Relaxed structures from a DFT study of NHN adsorbed on Mo(321)

They can include metastable forms and reference structures, such as a clean host or a free molecule. Learned potentials proposed many of the starting structures, and made any amorphous part.

A slab (HMo66N2), relaxed in rev-vdW-DF2 with the first 30 atoms held:
69
Lattice="9.9571 0 0 -1.9914 11.1768 0 0 0 25" pbc="T T F"
Mo 0 0 6
Mo 7.966 1.863 6
Mo 5.974 3.726 6
Mo 3.983 5.588 6
Mo 1.991 7.451 6
Mo 0 9.314 6
Mo 2.987 0.532 6.841
Mo 0.996 2.395 6.841
Mo 8.961 4.258 6.841
Mo 6.97 6.121 6.841
Mo 4.978 7.983 6.841
Mo 2.987 9.846 6.841
Mo 5.974 1.065 7.683
Mo 3.983 2.927 7.683
Mo 1.991 4.79 7.683
Mo 0 6.653 7.683
Mo 7.966 8.516 7.683
Mo 5.974 10.379 7.683
Mo 8.961 1.597 8.525
Mo 6.97 3.46 8.525
Mo 4.978 5.322 8.525
Mo 2.987 7.185 8.525
Mo 0.996 9.048 8.525
Mo -0.996 10.911 8.525
Mo 3.983 0.266 9.366
Mo 1.991 2.129 9.366
Mo 0 3.992 9.366
Mo 7.966 5.854 9.366
Mo 5.974 7.717 9.366
Mo 3.983 9.58 9.366
Mo 6.995 0.787 10.22
Mo 5.008 2.648 10.206
Mo 3 4.525 10.204
Mo 1.015 6.377 10.201
Mo -0.981 8.244 10.224
Mo 6.993 10.107 10.22
Mo 0.041 1.304 11.074
Mo 8.018 3.17 11.085
Mo 6.024 5.04 11.071
Mo 4.029 6.879 11.074
Mo 2.027 8.755 11.064
Mo 0.036 10.619 11.065
Mo 3.024 1.822 11.897
Mo 1.037 3.714 11.911
Mo -0.96 5.59 11.905
Mo 7.009 7.43 11.899
Mo 5.012 9.258 11.916
Mo 3.029 11.152 11.9
Mo 4.079 4.17 12.707
Mo 7.993 0.507 12.772
Mo 6.035 2.363 12.774
Mo 2.005 6.117 12.754
Mo 0.01 7.985 12.756
Mo 7.975 9.855 12.788
Mo 0.982 1.063 13.492
Mo 8.989 2.969 13.498
Mo 6.939 4.817 13.497
Mo 2.95 8.576 13.493
Mo 0.958 10.393 13.487
Mo 4.867 6.58 13.596
Mo 3.959 1.571 14.225
Mo 2.113 3.5 14.207
Mo 7.899 7.16 14.235
Mo 5.928 9.009 14.22
Mo 3.963 10.866 14.226
Mo -0.112 5.411 14.287
N 1.968 5.467 14.779
N 2.99 6.512 14.767
H 2.717 7.192 15.506

A slab (HMo66N2), relaxed in rev-vdW-DF2 with the first 30 atoms held:
69
Lattice="9.9571 0 0 -1.9914 11.1768 0 0 0 25" pbc="T T F"
Mo 0 0 6
Mo 7.966 1.863 6
Mo 5.974 3.726 6
Mo 3.983 5.588 6
Mo 1.991 7.451 6
Mo 0 9.314 6
Mo 2.987 0.532 6.841
Mo 0.996 2.395 6.841
Mo 8.961 4.258 6.841
Mo 6.97 6.121 6.841
Mo 4.978 7.983 6.841
Mo 2.987 9.846 6.841
Mo 5.974 1.065 7.683
Mo 3.983 2.927 7.683
Mo 1.991 4.79 7.683
Mo 0 6.653 7.683
Mo 7.966 8.516 7.683
Mo 5.974 10.379 7.683
Mo 8.961 1.597 8.525
Mo 6.97 3.46 8.525
Mo 4.978 5.322 8.525
Mo 2.987 7.185 8.525
Mo 0.996 9.048 8.525
Mo -0.996 10.911 8.525
Mo 3.983 0.266 9.366
Mo 1.991 2.129 9.366
Mo 0 3.992 9.366
Mo 7.966 5.854 9.366
Mo 5.974 7.717 9.366
Mo 3.983 9.58 9.366
Mo 6.978 0.796 10.221
Mo 4.998 2.66 10.223
Mo 3.011 4.513 10.224
Mo 1.025 6.369 10.21
Mo -0.98 8.235 10.189
Mo 6.973 10.107 10.171
Mo 0.032 1.304 11.069
Mo 8.004 3.169 11.072
Mo 6.017 5.032 11.084
Mo 4.037 6.895 11.086
Mo 2.038 8.768 11.081
Mo 0.041 10.614 11.069
Mo 3.013 1.806 11.934
Mo 1.038 3.69 11.92
Mo -0.958 5.545 11.907
Mo 7.01 7.433 11.911
Mo 5.011 9.306 11.89
Mo 3.034 11.158 11.894
Mo 7.968 9.851 12.636
Mo 7.97 0.535 12.747
Mo 0.066 7.901 12.713
Mo 5.979 2.401 12.792
Mo 4.013 4.236 12.778
Mo 2.045 6.098 12.78
Mo 8.937 2.925 13.495
Mo 6.962 4.81 13.493
Mo 5.018 6.704 13.509
Mo 2.979 8.55 13.505
Mo 0.917 1.08 13.583
Mo 0.873 10.303 13.592
Mo 3.935 1.555 14.215
Mo 1.981 3.435 14.236
Mo -0.013 5.303 14.226
Mo 8.065 7.299 14.23
Mo 3.958 10.873 14.207
Mo 6.011 9.103 14.272
N -1.036 10.281 14.45
N 8.055 9.331 15.169
H 8.162 9.495 16.183

A slab (HMo66N2), relaxed in rev-vdW-DF2 with the first 30 atoms held:
69
Lattice="9.9571 0 0 -1.9914 11.1768 0 0 0 25" pbc="T T F"
Mo 0 0 6
Mo 7.966 1.863 6
Mo 5.974 3.726 6
Mo 3.983 5.588 6
Mo 1.991 7.451 6
Mo 0 9.314 6
Mo 2.987 0.532 6.841
Mo 0.996 2.395 6.841
Mo 8.961 4.258 6.841
Mo 6.97 6.121 6.841
Mo 4.978 7.983 6.841
Mo 2.987 9.846 6.841
Mo 5.974 1.065 7.683
Mo 3.983 2.927 7.683
Mo 1.991 4.79 7.683
Mo 0 6.653 7.683
Mo 7.966 8.516 7.683
Mo 5.974 10.379 7.683
Mo 8.961 1.597 8.525
Mo 6.97 3.46 8.525
Mo 4.978 5.322 8.525
Mo 2.987 7.185 8.525
Mo 0.996 9.048 8.525
Mo -0.996 10.911 8.525
Mo 3.983 0.266 9.366
Mo 1.991 2.129 9.366
Mo 0 3.992 9.366
Mo 7.966 5.854 9.366
Mo 5.974 7.717 9.366
Mo 3.983 9.58 9.366
Mo 6.997 0.794 10.218
Mo 4.998 2.655 10.218
Mo 2.985 4.523 10.168
Mo 1.007 6.377 10.216
Mo -0.98 8.246 10.217
Mo 6.992 10.104 10.221
Mo 0.044 1.31 11.082
Mo 8.004 3.189 11.1
Mo 6.021 5.025 11.071
Mo 4.011 6.899 11.06
Mo 2.02 8.755 11.063
Mo 0.032 10.617 11.072
Mo 3.011 1.841 11.911
Mo 1.027 3.72 11.902
Mo -0.942 5.582 11.904
Mo 7.003 7.405 11.919
Mo 5.02 9.296 11.907
Mo 3.028 11.133 11.885
Mo 3.97 4.272 12.668
Mo 8.003 0.524 12.783
Mo 6.018 2.337 12.781
Mo 2.017 6.099 12.764
Mo 0.013 7.974 12.78
Mo 7.987 9.825 12.77
Mo 1.034 1.106 13.5
Mo 8.984 2.974 13.497
Mo 4.925 6.75 13.49
Mo 2.944 8.543 13.488
Mo 0.968 10.372 13.497
Mo 6.835 4.783 13.608
Mo 4.053 1.544 14.229
Mo -0.008 5.275 14.233
Mo 7.909 7.116 14.223
Mo 5.955 9.03 14.226
Mo 3.934 10.872 14.241
Mo 2.03 3.521 14.322
N 5.097 3.782 14.343
N 4.072 3.413 15.282
H 4.378 3.576 16.252

A slab (HMo66N2), relaxed in rev-vdW-DF2 with the first 30 atoms held:
69
Lattice="9.9571 0 0 -1.9914 11.1768 0 0 0 25" pbc="T T F"
Mo 0 0 6
Mo 7.966 1.863 6
Mo 5.974 3.726 6
Mo 3.983 5.588 6
Mo 1.991 7.451 6
Mo 0 9.314 6
Mo 2.987 0.532 6.841
Mo 0.996 2.395 6.841
Mo 8.961 4.258 6.841
Mo 6.97 6.121 6.841
Mo 4.978 7.983 6.841
Mo 2.987 9.846 6.841
Mo 5.974 1.065 7.683
Mo 3.983 2.927 7.683
Mo 1.991 4.79 7.683
Mo 0 6.653 7.683
Mo 7.966 8.516 7.683
Mo 5.974 10.379 7.683
Mo 8.961 1.597 8.525
Mo 6.97 3.46 8.525
Mo 4.978 5.322 8.525
Mo 2.987 7.185 8.525
Mo 0.996 9.048 8.525
Mo -0.996 10.911 8.525
Mo 3.983 0.266 9.366
Mo 1.991 2.129 9.366
Mo 0 3.992 9.366
Mo 7.966 5.854 9.366
Mo 5.974 7.717 9.366
Mo 3.983 9.58 9.366
Mo 6.994 0.796 10.216
Mo 4.999 2.655 10.221
Mo 3.005 4.513 10.206
Mo 1.021 6.381 10.211
Mo -0.976 8.233 10.231
Mo 6.994 10.106 10.215
Mo 5.998 5.038 11.033
Mo 0.035 1.316 11.075
Mo 8.003 3.174 11.094
Mo 4.025 6.895 11.065
Mo 2.03 8.759 11.068
Mo 0.036 10.613 11.073
Mo 3.023 1.829 11.903
Mo 1.038 3.707 11.909
Mo -0.953 5.559 11.899
Mo 6.994 7.432 11.911
Mo 5.025 9.3 11.904
Mo 3.024 11.145 11.896
Mo 5.98 2.373 12.741
Mo 7.991 0.542 12.787
Mo 4.022 4.236 12.759
Mo 2.073 6.114 12.758
Mo 0.014 7.945 12.801
Mo 7.998 9.838 12.777
Mo 0.973 1.093 13.493
Mo 6.946 4.829 13.518
Mo 4.979 6.669 13.467
Mo 2.95 8.557 13.489
Mo 0.959 10.374 13.487
Mo 8.95 2.895 13.596
Mo 3.974 1.549 14.208
Mo 2.007 3.465 14.22
Mo 0.063 5.284 14.215
Mo 5.991 9.046 14.249
Mo 3.95 10.881 14.211
Mo 7.855 7.266 14.306
N 7.916 3.99 15.21
N 8.237 5.383 15.217
H 7.429 3.682 16.062

A slab (HMo66N2), relaxed in rev-vdW-DF2 with the first 30 atoms held:
69
Lattice="9.9571 0 0 -1.9914 11.1768 0 0 0 25" pbc="T T F"
Mo 0 0 6
Mo 7.966 1.863 6
Mo 5.974 3.726 6
Mo 3.983 5.588 6
Mo 1.991 7.451 6
Mo 0 9.314 6
Mo 2.987 0.532 6.841
Mo 0.996 2.395 6.841
Mo 8.961 4.258 6.841
Mo 6.97 6.121 6.841
Mo 4.978 7.983 6.841
Mo 2.987 9.846 6.841
Mo 5.974 1.065 7.683
Mo 3.983 2.927 7.683
Mo 1.991 4.79 7.683
Mo 0 6.653 7.683
Mo 7.966 8.516 7.683
Mo 5.974 10.379 7.683
Mo 8.961 1.597 8.525
Mo 6.97 3.46 8.525
Mo 4.978 5.322 8.525
Mo 2.987 7.185 8.525
Mo 0.996 9.048 8.525
Mo -0.996 10.911 8.525
Mo 3.983 0.266 9.366
Mo 1.991 2.129 9.366
Mo 0 3.992 9.366
Mo 7.966 5.854 9.366
Mo 5.974 7.717 9.366
Mo 3.983 9.58 9.366
Mo 6.989 0.796 10.202
Mo 4.998 2.664 10.216
Mo 3.008 4.521 10.218
Mo 1.017 6.382 10.218
Mo -0.976 8.239 10.215
Mo 6.988 10.096 10.22
Mo 4.019 6.893 11.046
Mo 0.037 1.3 11.069
Mo 8.009 3.171 11.06
Mo 6.005 5.042 11.075
Mo 2.03 8.758 11.073
Mo 0.04 10.615 11.067
Mo 3.019 1.838 11.897
Mo 1.038 3.705 11.911
Mo -0.951 5.569 11.897
Mo 6.995 7.443 11.932
Mo 4.991 9.298 11.888
Mo 3.025 11.171 11.894
Mo 7.982 0.511 12.754
Mo 5.987 2.375 12.76
Mo 4.015 4.258 12.768
Mo 2.03 6.109 12.764
Mo 0.029 7.953 12.793
Mo 7.981 9.82 12.789
Mo 2.984 8.561 13.445
Mo 0.954 1.063 13.484
Mo 8.937 2.939 13.481
Mo 6.999 4.752 13.463
Mo 0.96 10.425 13.484
Mo 4.982 6.673 13.567
Mo 3.947 1.575 14.215
Mo 1.984 3.42 14.213
Mo -0.04 5.323 14.234
Mo 4.014 10.916 14.246
Mo 7.976 7.08 14.298
Mo 5.963 9.254 14.361
N 5.818 7.249 15.234
N 6.821 7.954 15.862
H 6.745 7.971 16.886
